Relaxed structures from a DFT study of these cases:
- an O vacancy with added H and F near the interface of amorphous Al2O3 on amorphous InGaZnO4
- an O vacancy near the interface of amorphous Al2O3 on amorphous InGaZnO4

They can include metastable forms and reference structures, such as a clean host or a free molecule. Learned potentials proposed many of the starting structures, and made any amorphous part.

A periodic cell (Al52FGa20HIn20O157Zn20, charge +2), relaxed in r2SCAN:
271
Lattice="11 0 0 0 11 0 0 0 25.6374" pbc="T T T"
O 7.597 9.488 0.224
Ga 8.313 3.757 0.323
O 0.291 9.919 0.253
In 2.591 3.949 0.504
Zn 6.984 0.26 0.711
Zn 3.568 0.53 0.679
O 5.707 7.183 0.651
Ga 5.707 5.3 1.09
O 8.985 5.336 1.094
In 3.584 7.507 1.099
In 9.426 9.09 1.067
O 5.875 3.23 1.188
In 10.964 6.146 1.18
O 1.402 7.722 1.154
O 3.854 5.379 1.343
O 3.098 2.197 1.634
O 9.094 2.666 1.62
Zn 10.997 2.896 1.646
O 3.349 9.807 1.598
O 0.419 0.974 1.752
Zn 1.472 9.645 1.86
O 0.939 4.473 2.189
O 5.827 0.281 2.363
O 8.777 10.618 2.459
Ga 5.789 2.115 2.581
O 9.636 7.55 2.552
O 6.397 5.566 2.88
Zn 8.447 5.825 2.943
Ga 10.353 0.317 3.08
O 4.29 7.698 3.111
Ga 2.835 2.022 3.425
Zn 8.824 2.892 3.508
O 0.378 9.736 3.501
In 4.276 9.881 3.489
O 1.024 6.719 3.733
O 7.144 2.087 3.843
O 4.58 2.688 3.89
Zn 4.962 4.701 3.96
Ga 1.331 4.875 3.977
Ga 10.716 7.994 3.997
In 7.357 10.918 4.137
O 2.912 0.362 4.151
O 9.32 4.561 4.267
Zn 2.844 7.135 4.275
In 6.02 7.325 4.312
O 1.641 3.004 4.372
O 10.09 1.477 4.489
O 6.005 9.392 4.504
O 3.189 5.204 4.582
O 7.919 6.931 5.017
Zn 1.597 10.214 5.009
O 2.938 8.842 5.146
Ga 5.689 2.415 5.499
O 6.123 4.23 5.536
O 8.748 10.05 5.476
Zn 0.092 2.95 5.633
O 10.658 8.14 5.81
O 0.815 4.877 5.897
In 8.205 5.015 5.94
O 6.571 0.896 5.968
O 5.074 6.821 6.164
In 2.77 4.016 6.36
In 9.745 0.54 6.459
O 4.11 2.297 6.592
In 8.644 8.252 6.62
Zn 0.236 6.492 6.716
O 0.809 10.755 6.708
In 3.852 8.268 6.938
O 9.703 2.615 7.039
Zn 2.707 0.893 7.098
O 1.466 2.505 7.174
Zn 5.577 5.358 7.396
O 9.351 6.3 7.388
O 4.121 10.363 7.373
O 1.727 7.609 7.591
In 6.272 10.807 7.679
O 7.369 4.431 7.781
Ga 0.776 9.22 7.771
O 7.02 8.823 7.87
O 8.368 0.425 8.112
O 3.93 4.474 8.058
In 8.022 2.557 8.443
O 10.075 9.02 8.519
Ga 4.325 2.678 8.556
O 6.012 1.866 8.658
In 0.195 3.048 8.742
Zn 8.44 5.545 8.998
O 3.254 1.141 9.13
O 4.15 8.252 9.053
O 5.894 6.03 9.341
O 1.859 9.727 9.274
Ga 3.787 10.14 9.283
Zn 2.222 7.533 9.547
O 10.844 1.197 9.643
O 9.394 3.869 9.598
In 6.254 8.071 9.663
O 5.604 10.363 9.925
In 9.276 10.927 9.912
Zn 1.548 0.498 10.01
Ga 10.001 7.912 10.045
O 1.6 3.821 10.068
O 8.339 7.067 10.244
O 4.45 3.348 10.422
Ga 4.647 5.211 10.403
O 0.448 6.88 10.361
Zn 6.05 1.359 10.552
O 8.031 1.558 10.58
O 3.101 6.337 10.807
Ga 2.801 2.913 11.227
O 9.716 9.378 11.175
In 9.107 3.018 11.554
In 1.163 5.263 11.572
O 3.359 9.332 11.582
O 2.131 1.263 11.686
O 5.891 8.334 11.941
Ga 4.204 7.377 12.001
O 5.229 5.782 12.134
Zn 8.072 6.482 12.104
Zn 5.07 10.252 12.053
O 5.232 1.168 12.245
O 10.899 3.429 12.352
O 8.152 4.65 12.454
O 2.696 4.084 12.646
O 10.22 0.369 12.939
Ga 0.96 1.103 13.043
Ga 2.229 9.156 13.029
Ga 9.878 9.384 13.037
O 8.43 8.065 13.282
O 0.5 8.389 13.355
Zn 4.344 4.622 13.459
O 0.399 5.631 13.536
O 3.277 7.68 13.555
Ga 6.041 1.812 13.729
O 7.896 2.113 13.683
Ga 6.682 8.445 13.72
O 6.134 10.172 13.969
O 1.752 10.66 13.987
O 5.922 3.644 14.056
Al 0.068 3.955 14.095
Al 7.733 4.031 14.061
O 0.759 2.274 14.405
Al 0.618 7.021 14.553
In 9.482 1.282 14.806
O 9.415 3.706 14.899
O 7.496 5.604 14.995
O 9.824 9.976 15.002
H 10.785 10.151 14.959
O 5.807 7.654 15.239
O 5.19 1.3 15.345
O 4.175 5.744 15.272
Al 3.729 7.576 15.339
O 3.651 9.515 15.291
Al 5.157 10.514 15.382
O 2.02 6.834 15.591
O 10.309 7.178 15.715
Al 2.182 10.412 15.735
O 3.112 3.413 15.762
Al 5.863 5.74 15.825
O 0.743 4.27 15.898
Al 2.494 5.094 16.009
Al 8.69 6.481 16.039
Al 1.456 2.528 16.093
F 8.04 0.366 16.276
O 2.312 1.012 16.341
Al 4.634 2.74 16.366
O 8.298 8.229 16.411
O 0.78 9.51 16.405
Al 10.02 8.827 16.476
O 10.571 1.894 16.595
Al 9.778 3.558 16.737
O 5.77 4.115 16.729
O 5.653 9.759 16.886
Al 6.644 8.262 16.965
O 8.926 5.128 17.183
O 8.056 2.791 17.262
O 3.953 7.664 17.295
O 6.676 6.406 17.369
Al 7.272 4.333 17.64
Al 7.9 1.151 17.834
O 2.513 5.238 17.79
O 2.894 10.209 17.768
O 4.359 1.981 17.932
Al 4.311 9.265 17.937
O 1.589 2.624 18.047
Al 1.201 9.597 18.146
Al 2.714 1.11 18.185
Al 2.786 6.855 18.381
O 10.218 9.087 18.397
O 10.342 3.527 18.513
Al 10.918 1.792 18.626
O 1.436 7.947 18.634
O 6.521 0.516 18.679
Al 1.208 4.318 18.676
O 0.93 0.218 18.808
O 9.355 0.79 18.753
O 6.802 8.499 18.751
O 0.151 5.746 18.873
Al 9.485 5.053 19.244
Al 7.243 6.781 19.177
O 7.507 4.76 19.339
O 8.992 6.853 19.321
Al 10.754 7.415 19.296
Al 5.171 1.527 19.491
Al 9.513 10.274 19.635
O 4.61 9.321 19.698
O 3.396 0.921 19.907
Al 6.427 9.959 19.854
O 3.518 6.712 19.973
O 0.486 1.924 20.425
O 1.919 4.249 20.357
O 5.996 6.388 20.38
O 6.048 2.807 20.462
O 8.052 10.159 20.533
Al 1.014 0.21 20.714
Al 6.182 4.622 20.827
Al 4.896 7.75 20.818
O 2.115 9.77 20.82
O 5.61 0.355 20.901
O 9.806 4.724 20.96
O 0.142 7.484 21.014
O 10.515 10.314 21.036
Al 3.804 10.49 20.975
Al 2.99 5.47 21.104
Al 1.32 2.999 21.491
O 6.255 8.778 21.496
O 4.415 4.556 21.651
Al 6.64 1.662 21.846
Al 1.704 8.187 21.794
Al 0.089 5.79 21.855
O 3.635 8.258 22.032
O 1.856 6.289 22.175
Al 7.638 9.619 22.177
O 8.305 2.342 22.261
O 7.224 4.857 22.322
Al 8.906 4.199 22.416
O 1.023 0.48 22.513
O 2.713 2.458 22.509
O 0.464 3.984 22.649
O 3.895 10.943 22.774
Al 4.169 3.36 22.939
Al 10.644 10.24 22.866
O 7.022 0.105 23.028
O 9.114 9.08 23.001
O 5.639 2.394 23.14
O 9.81 5.947 23.11
Al 2.486 0.856 23.317
O 0.813 8.876 23.282
O 5.055 6.451 23.56
Al 6.604 5.767 23.725
Al 4.166 7.914 23.665
Al 9.3 7.465 23.79
Al 5.379 10.839 23.768
Al 8.737 1.726 23.888
O 10.034 0.533 24.178
O 9.34 3.547 24.216
O 7.599 7.179 24.206
O 5.378 9.131 24.268
Al 0.125 3.939 24.35
O 4.084 3.48 24.699
O 2.845 8.035 24.785
O 2.159 0.525 24.97
Al 5.739 2.648 25.04
Al 1.066 8.402 25.031
O 6.709 4.613 25.107
O 7.531 1.958 25.192
O 1.018 5.157 25.226
O 10.295 7.669 25.243
Al 6.576 8.231 25.221
O 5.223 0.818 25.251
O 0.607 2.578 25.355
Al 0.461 0.746 25.517

A periodic cell (Al52FGa20HIn20O157Zn20, charge +2), relaxed in HSE06:
271
Lattice="11 0 0 0 11 0 0 0 25.6374" pbc="T T T"
O 7.59 9.475 0.222
O 0.259 9.91 0.24
Ga 8.309 3.756 0.307
In 2.597 3.958 0.5
O 5.691 7.198 0.63
Zn 6.934 0.236 0.674
Zn 3.542 0.542 0.66
Ga 5.695 5.317 1.074
O 8.996 5.331 1.069
In 10.965 6.136 1.148
In 3.577 7.521 1.077
O 1.394 7.714 1.127
In 9.41 9.075 1.061
O 5.857 3.228 1.179
O 3.845 5.399 1.309
O 3.065 2.206 1.629
O 9.083 2.685 1.619
Zn 10.992 2.89 1.618
O 3.335 9.816 1.589
O 0.393 0.96 1.732
Zn 1.457 9.647 1.831
O 0.924 4.476 2.186
O 5.819 0.285 2.34
O 9.648 7.538 2.53
O 8.788 10.576 2.487
Ga 5.802 2.109 2.568
O 6.384 5.586 2.863
Zn 8.443 5.811 2.909
Ga 10.355 0.304 3.077
O 4.29 7.712 3.085
Ga 2.845 2.019 3.423
Zn 8.826 2.874 3.514
O 0.389 9.729 3.489
In 4.272 9.889 3.463
O 1.046 6.718 3.727
O 7.145 2.06 3.836
O 4.593 2.676 3.875
Zn 4.979 4.688 3.959
Ga 1.351 4.876 3.964
Ga 10.731 7.983 3.965
O 2.916 0.357 4.142
In 7.363 10.911 4.136
O 9.275 4.563 4.261
Zn 2.862 7.132 4.26
In 6.007 7.344 4.296
O 1.658 3.009 4.367
O 10.105 1.464 4.488
O 6.002 9.403 4.455
O 3.204 5.197 4.576
O 7.887 6.949 5.019
Zn 1.602 10.192 5.002
O 2.955 8.836 5.142
Ga 5.698 2.407 5.488
O 6.134 4.218 5.527
O 8.726 10.069 5.511
Zn 0.114 2.953 5.639
O 10.636 8.137 5.769
O 0.834 4.885 5.882
In 8.184 5.046 5.92
O 6.585 0.9 5.971
O 5.079 6.837 6.153
In 2.782 4.016 6.348
In 9.759 0.536 6.463
O 4.129 2.302 6.582
In 8.645 8.251 6.594
Zn 0.248 6.515 6.689
O 0.818 10.748 6.705
In 3.857 8.276 6.925
Zn 2.737 0.908 7.083
O 9.737 2.588 7.051
O 1.488 2.523 7.178
O 4.171 10.364 7.345
Zn 5.581 5.367 7.396
O 9.355 6.319 7.354
O 1.726 7.64 7.596
In 6.319 10.812 7.674
O 7.396 4.441 7.764
Ga 0.801 9.252 7.815
O 7.059 8.834 7.883
O 3.944 4.464 8.029
O 8.395 0.442 8.134
In 8.048 2.571 8.432
Ga 4.356 2.685 8.55
O 10.115 9.051 8.57
O 6.047 1.883 8.671
In 0.218 3.034 8.745
Zn 8.487 5.561 8.97
O 4.173 8.265 9.025
O 3.289 1.145 9.101
Ga 3.829 10.157 9.231
O 5.9 6.04 9.347
O 1.915 9.753 9.281
O 10.89 1.19 9.645
O 9.416 3.869 9.578
Zn 2.245 7.551 9.555
In 6.259 8.07 9.647
O 5.622 10.361 9.911
In 9.318 10.943 9.922
Zn 1.602 0.517 10.024
O 1.578 3.855 10.076
Ga 10.017 7.947 10.093
O 8.378 7.06 10.249
O 4.441 3.368 10.413
Ga 4.67 5.222 10.424
O 0.472 6.927 10.414
Zn 6.114 1.344 10.557
O 8.092 1.576 10.598
O 3.125 6.345 10.801
Ga 2.792 2.967 11.22
O 9.709 9.408 11.224
In 9.132 3.068 11.541
In 1.168 5.293 11.592
O 3.373 9.286 11.608
O 2.152 1.315 11.686
O 5.89 8.331 11.939
Ga 4.2 7.378 12.012
Zn 5.08 10.233 12.035
O 5.232 5.788 12.149
Zn 8.114 6.471 12.11
O 5.334 1.121 12.264
O 10.895 3.493 12.366
O 8.147 4.636 12.475
O 2.704 4.12 12.643
O 10.317 0.333 13.025
Ga 1.041 1.09 13.082
Ga 2.263 9.139 13.063
Ga 9.925 9.404 13.093
O 8.421 8.038 13.287
O 0.522 8.426 13.426
Zn 4.367 4.61 13.469
O 0.414 5.664 13.552
O 3.289 7.657 13.582
Ga 6.663 8.392 13.713
Ga 6.091 1.779 13.766
O 7.943 2.095 13.755
O 6.182 10.123 14.04
O 1.902 10.691 13.957
O 5.942 3.614 14.06
Al 0.076 3.986 14.113
Al 7.75 4.01 14.087
O 0.751 2.285 14.41
Al 0.629 7.033 14.59
In 9.577 1.279 14.817
O 9.432 3.744 14.927
O 7.489 5.582 15.026
O 9.454 9.94 15.003
H 8.495 9.864 15.089
O 4.167 5.724 15.287
O 5.797 7.621 15.257
O 3.637 9.49 15.332
O 5.185 1.271 15.35
Al 3.731 7.561 15.365
Al 5.148 10.484 15.404
O 2.023 6.837 15.627
O 10.289 7.197 15.713
Al 2.148 10.415 15.721
O 3.118 3.399 15.774
Al 5.852 5.712 15.837
O 0.776 4.284 15.886
Al 2.502 5.085 16.023
Al 1.456 2.543 16.104
Al 8.686 6.473 16.051
F 7.997 0.431 16.31
O 2.282 1.01 16.345
Al 4.63 2.714 16.373
Al 10.01 8.849 16.444
O 0.694 9.572 16.358
O 8.269 8.198 16.453
O 10.56 1.913 16.604
O 5.761 4.089 16.737
Al 9.739 3.556 16.762
O 5.639 9.736 16.911
Al 6.603 8.217 16.994
O 8.923 5.143 17.214
O 8.047 2.824 17.308
O 3.952 7.648 17.313
O 6.647 6.365 17.396
Al 7.249 4.367 17.658
O 2.502 5.233 17.802
O 2.847 10.194 17.751
Al 7.882 1.185 17.87
O 4.34 1.955 17.932
Al 4.269 9.261 17.932
O 1.58 2.625 18.051
Al 1.143 9.604 18.105
Al 2.69 1.098 18.181
Al 2.755 6.857 18.378
O 10.198 9.098 18.385
O 10.345 3.537 18.519
Al 10.914 1.8 18.633
O 1.405 7.958 18.599
O 6.507 0.524 18.694
Al 1.193 4.32 18.68
O 0.907 0.216 18.805
O 9.346 0.808 18.762
O 6.766 8.469 18.771
O 0.144 5.753 18.883
Al 9.478 5.064 19.245
Al 7.231 6.767 19.207
O 8.981 6.857 19.334
Al 10.738 7.422 19.291
O 7.49 4.772 19.361
Al 5.146 1.517 19.495
Al 9.502 10.284 19.626
O 4.584 9.328 19.689
Al 6.404 9.953 19.849
O 3.374 0.909 19.901
O 3.49 6.719 19.971
O 0.485 1.922 20.422
O 1.907 4.252 20.36
O 5.97 6.384 20.399
O 6.018 2.808 20.462
O 8.037 10.151 20.512
Al 1 0.203 20.708
Al 6.159 4.621 20.841
Al 4.877 7.756 20.804
O 2.097 9.768 20.827
O 5.589 0.355 20.903
O 9.793 4.724 20.958
O 0.136 7.485 21.003
O 10.496 10.316 21.028
Al 3.782 10.483 20.97
Al 2.973 5.476 21.104
Al 1.31 3 21.488
O 6.235 8.79 21.481
O 4.391 4.557 21.662
Al 6.622 1.668 21.838
Al 0.076 5.79 21.843
Al 1.688 8.186 21.789
O 3.622 8.258 22.023
O 1.839 6.292 22.171
Al 7.623 9.625 22.158
O 8.283 2.35 22.251
O 7.206 4.856 22.328
Al 8.892 4.207 22.412
O 1 0.477 22.505
O 2.694 2.454 22.511
O 0.451 3.985 22.639
O 3.872 10.944 22.765
Al 4.152 3.35 22.936
Al 10.624 10.237 22.854
O 7.014 0.112 23.012
O 9.093 9.079 22.983
O 5.618 2.384 23.136
O 9.797 5.95 23.095
Al 2.461 0.848 23.307
O 0.79 8.873 23.273
O 5.051 6.471 23.565
Al 6.591 5.773 23.726
Al 4.158 7.93 23.654
Al 5.365 10.854 23.737
Al 9.291 7.468 23.774
Al 8.716 1.728 23.871
O 10.007 0.529 24.159
O 9.326 3.548 24.201
O 7.593 7.182 24.192
O 5.374 9.148 24.247
Al 0.114 3.921 24.336
O 4.075 3.476 24.693
O 2.837 8.054 24.774
O 2.132 0.515 24.956
Al 5.727 2.647 25.035
Al 1.05 8.404 25.017
O 6.699 4.626 25.113
O 5.206 0.817 25.232
O 7.517 1.965 25.178
O 1.017 5.121 25.223
O 10.284 7.666 25.227
Al 6.564 8.234 25.195
O 0.572 2.557 25.335
Al 0.431 0.735 25.498

A periodic cell (Al52FGa20HIn20O157Zn20, charge +2), relaxed in HSE06:
271
Lattice="11 0 0 0 11 0 0 0 25.6374" pbc="T T T"
O 7.587 9.467 0.218
O 0.261 9.902 0.231
Ga 8.309 3.752 0.305
In 2.596 3.949 0.497
O 5.688 7.191 0.624
Zn 6.939 0.234 0.673
Zn 3.546 0.54 0.662
Ga 5.693 5.31 1.065
O 8.989 5.326 1.073
In 10.961 6.127 1.149
In 3.575 7.514 1.075
O 1.392 7.707 1.126
In 9.409 9.067 1.053
O 5.858 3.228 1.17
O 3.843 5.391 1.304
O 3.07 2.2 1.639
O 9.086 2.68 1.616
Zn 10.996 2.883 1.616
O 3.329 9.821 1.602
O 0.394 0.951 1.727
Zn 1.451 9.641 1.828
O 0.924 4.471 2.187
O 5.822 0.288 2.341
O 9.645 7.535 2.527
O 8.786 10.575 2.473
Ga 5.798 2.113 2.561
O 6.378 5.581 2.857
Zn 8.439 5.803 2.917
Ga 10.352 0.297 3.071
O 4.279 7.707 3.083
Ga 2.846 2.017 3.435
Zn 8.837 2.869 3.512
O 0.387 9.724 3.491
In 4.255 9.884 3.479
O 1.036 6.708 3.733
O 7.142 2.075 3.83
O 4.596 2.679 3.877
Zn 4.977 4.688 3.957
Ga 1.343 4.867 3.973
Ga 10.725 7.979 3.963
In 7.355 10.909 4.115
O 2.912 0.362 4.182
O 9.291 4.557 4.263
Zn 2.855 7.122 4.254
In 6.001 7.335 4.285
O 1.647 3.005 4.365
O 5.998 9.394 4.443
O 10.101 1.456 4.481
O 3.202 5.19 4.581
O 7.878 6.919 5.011
Zn 1.58 10.186 5.025
O 2.935 8.828 5.138
Ga 5.73 2.419 5.476
O 6.151 4.235 5.529
O 8.712 10.058 5.49
Zn 0.133 2.935 5.655
O 10.612 8.124 5.766
O 0.846 4.887 5.903
In 8.216 5.022 5.937
O 6.602 0.901 5.955
O 5.071 6.844 6.144
In 2.793 4.036 6.372
In 9.739 0.528 6.452
O 4.165 2.335 6.581
In 8.618 8.232 6.556
Zn 0.251 6.523 6.702
O 0.777 10.729 6.721
In 3.844 8.28 6.916
Zn 2.779 0.928 7.054
O 9.761 2.578 7.057
O 1.517 2.509 7.175
O 4.181 10.38 7.304
Zn 5.619 5.366 7.364
O 9.359 6.323 7.372
O 1.7 7.664 7.623
In 6.354 10.829 7.665
O 7.429 4.412 7.778
O 7.061 8.844 7.851
Ga 0.779 9.275 7.876
O 3.978 4.487 8.043
O 8.433 0.418 8.147
In 8.096 2.547 8.487
Ga 4.406 2.693 8.539
O 6.082 1.867 8.666
O 10.12 9.067 8.703
In 0.247 3.014 8.76
Zn 8.542 5.508 8.993
O 4.167 8.291 9.009
O 3.322 1.162 9.087
Ga 3.845 10.195 9.18
O 5.917 6.07 9.306
O 1.939 9.783 9.294
O 9.452 3.805 9.627
Zn 2.239 7.595 9.579
In 6.257 8.1 9.611
O 10.916 1.181 9.703
O 5.621 10.363 9.893
O 1.64 3.876 10.031
In 9.361 10.896 9.961
Zn 1.65 0.54 10.061
Ga 9.963 7.888 10.17
Ga 4.663 5.249 10.339
O 8.318 7.008 10.272
O 4.513 3.393 10.388
O 0.485 6.952 10.466
Zn 6.144 1.333 10.564
O 8.104 1.495 10.603
O 3.18 6.374 10.785
Ga 2.855 3.002 11.18
O 9.686 9.357 11.346
In 9.274 2.85 11.636
In 1.174 5.299 11.599
O 2.228 1.364 11.696
O 3.318 9.289 11.652
Zn 7.511 6.155 11.945
O 5.844 8.387 11.915
Ga 4.181 7.431 11.993
Zn 5.025 10.262 12.024
O 5.386 5.857 12.076
O 5.293 1.139 12.245
O 10.976 3.66 12.325
O 8.092 4.409 12.425
O 2.806 4.206 12.552
O 10.192 1.005 12.819
Ga 1.011 1.25 13.027
Ga 9.734 8.876 13.115
Ga 2.193 9.13 13.091
O 8.255 7.743 13.275
Zn 4.401 4.685 13.432
O 0.481 8.321 13.464
O 3.249 7.614 13.577
O 0.584 5.649 13.655
Ga 6.586 8.367 13.702
Ga 5.987 1.806 13.773
O 7.801 2.059 13.94
O 1.66 10.697 13.9
O 6.14 10.106 14.04
O 5.871 3.641 14.077
Al 7.727 3.946 14.088
Al 0.12 4.008 14.103
O 0.96 2.44 14.386
Al 0.644 7.005 14.692
O 9.439 9.907 14.735
In 9.543 1.319 14.789
O 9.471 3.719 14.86
H 8.478 9.925 14.868
O 7.459 5.526 15.017
O 5.736 7.617 15.241
O 3.536 9.518 15.244
O 5.104 1.269 15.345
O 4.146 5.718 15.292
Al 3.72 7.558 15.364
Al 5.068 10.489 15.374
Al 2.046 10.452 15.645
O 2.028 6.861 15.731
O 10.233 7.212 15.717
O 3.1 3.423 15.832
Al 5.835 5.675 15.84
O 0.709 4.291 16.026
Al 1.468 2.544 16.119
Al 2.497 5.091 16.07
Al 8.607 6.48 16.056
O 2.286 1.001 16.333
O 0.613 9.612 16.331
F 8.17 0.25 16.381
Al 4.61 2.715 16.39
O 8.217 8.261 16.365
Al 9.939 8.887 16.402
O 10.6 1.895 16.539
Al 9.858 3.592 16.701
O 5.759 4.077 16.768
O 5.569 9.75 16.878
Al 6.563 8.249 16.956
O 8.083 2.762 17.223
O 8.929 5.115 17.171
O 6.695 6.398 17.332
O 3.961 7.657 17.315
Al 7.298 4.282 17.621
O 2.815 10.176 17.746
O 2.527 5.229 17.841
Al 7.919 1.15 17.852
O 4.335 1.932 17.935
Al 4.245 9.269 17.946
O 1.582 2.6 18.069
Al 1.107 9.604 18.074
Al 2.686 1.07 18.18
Al 2.745 6.871 18.372
O 10.167 9.102 18.362
O 10.344 3.519 18.505
O 1.381 7.96 18.569
O 6.523 0.514 18.67
Al 10.921 1.796 18.655
Al 1.192 4.311 18.669
O 6.756 8.477 18.731
O 0.895 0.202 18.811
O 9.36 0.824 18.793
O 0.138 5.742 18.863
Al 7.222 6.762 19.15
Al 9.474 5.049 19.221
O 7.494 4.747 19.314
O 8.971 6.845 19.286
Al 10.726 7.413 19.263
Al 5.154 1.502 19.486
Al 9.509 10.284 19.626
O 4.586 9.324 19.691
Al 6.411 9.946 19.834
O 3.376 0.888 19.9
O 3.474 6.736 19.97
O 5.966 6.371 20.348
O 0.49 1.909 20.435
O 1.893 4.252 20.359
O 6.021 2.799 20.452
O 8.04 10.136 20.503
Al 1.005 0.189 20.713
Al 6.16 4.613 20.813
Al 4.879 7.745 20.796
O 2.099 9.754 20.831
O 5.601 0.345 20.89
O 9.785 4.722 20.94
O 0.132 7.475 20.978
O 10.499 10.305 21.032
Al 3.783 10.468 20.973
Al 2.967 5.474 21.091
Al 1.31 2.998 21.488
O 6.244 8.77 21.467
O 4.389 4.555 21.644
Al 6.625 1.662 21.831
Al 0.071 5.786 21.823
Al 1.685 8.175 21.778
O 3.628 8.256 22.021
Al 7.623 9.616 22.149
O 8.284 2.347 22.248
O 1.833 6.289 22.163
O 7.204 4.855 22.305
Al 8.893 4.206 22.4
O 1.006 0.459 22.511
O 2.693 2.452 22.511
O 0.439 3.98 22.633
O 3.879 10.943 22.762
Al 4.153 3.351 22.927
Al 10.625 10.227 22.856
O 7.012 0.103 23.003
O 9.091 9.073 22.983
O 5.62 2.384 23.127
O 9.792 5.946 23.079
Al 2.467 0.845 23.307
O 0.785 8.853 23.267
O 5.051 6.463 23.552
Al 6.592 5.765 23.711
Al 4.159 7.922 23.65
Al 5.369 10.847 23.737
Al 9.291 7.461 23.768
Al 8.721 1.728 23.868
O 10.009 0.526 24.157
O 9.326 3.547 24.2
O 7.592 7.172 24.187
O 5.375 9.14 24.242
Al 0.114 3.917 24.332
O 4.074 3.473 24.686
O 2.838 8.048 24.773
O 2.138 0.513 24.957
Al 5.73 2.646 25.025
Al 1.049 8.392 25.012
O 6.699 4.618 25.099
O 5.209 0.814 25.229
O 7.518 1.96 25.174
O 1.014 5.116 25.222
O 10.282 7.654 25.224
Al 6.564 8.225 25.19
O 0.576 2.553 25.331
Al 0.434 0.729 25.493
